Relaxed crystal structures

RbSnAs (P63mc), relaxed in r2SCAN+rVV10:
{"group": "P6_3mc", "cell": {"a": 4.154, "c": 13.24}, "sites": [["Rb", "2b", "1/3", "2/3", 0], ["Sn", "2a", 0, 0, 0.2198], ["As", "2b", "1/3", "2/3", 0.3182]]}

RbRh2As2 (I4/mmm), relaxed in r2SCAN+rVV10:
{"group": "I4/mmm", "cell": {"a": 3.99, "c": 13.878}, "sites": [["Rb", "2a", 0, 0, 0], ["Rh", "4d", 0, 0.5, 0.25], ["As", "4e", 0, 0, 0.3488]]}

RbCdAs (P63/mmc), relaxed in r2SCAN+rVV10:
{"group": "P6_3/mmc", "cell": {"a": 4.541, "c": 10.569}, "sites": [["Rb", "2a", 0, 0, 0], ["Cd", "2d", "1/3", "2/3", 0.75], ["As", "2c", "1/3", "2/3", 0.25]]}

RbAu2As (I41/amd), relaxed in r2SCAN+rVV10:
{"group": "I4_1/amd", "origin": 2, "cell": {"a": 5.746, "c": 15.726}, "sites": [["Rb", "4b", 0, 0.25, 0.375], ["Au", "8c", 0, 0, 0], ["As", "4a", 0, 0.75, 0.125]]}

RbAg2As (I41/amd), relaxed in r2SCAN+rVV10:
{"group": "I4_1/amd", "origin": 2, "cell": {"a": 5.627, "c": 16.265}, "sites": [["Rb", "4b", 0, 0.25, 0.375], ["Ag", "8c", 0, 0, 0], ["As", "4a", 0, 0.75, 0.125]]}

CsAg2As (I41/amd), relaxed in r2SCAN+rVV10:
{"group": "I4_1/amd", "origin": 2, "cell": {"a": 5.813, "c": 15.996}, "sites": [["Cs", "4b", 0, 0.25, 0.375], ["Ag", "8c", 0, 0, 0], ["As", "4a", 0, 0.75, 0.125]]}

RbCdAs (P-6m2), relaxed in r2SCAN+rVV10:
{"group": "P-6m2", "cell": {"a": 4.527, "c": 5.368}, "sites": [["Rb", "1a", 0, 0, 0], ["Cd", "1f", "2/3", "1/3", 0.5], ["As", "1d", "1/3", "2/3", 0.5]]}

RbMgAs (P-6m2), relaxed in r2SCAN+rVV10:
{"group": "P-6m2", "cell": {"a": 4.466, "c": 5.502}, "sites": [["Rb", "1a", 0, 0, 0], ["Mg", "1f", "2/3", "1/3", 0.5], ["As", "1d", "1/3", "2/3", 0.5]]}
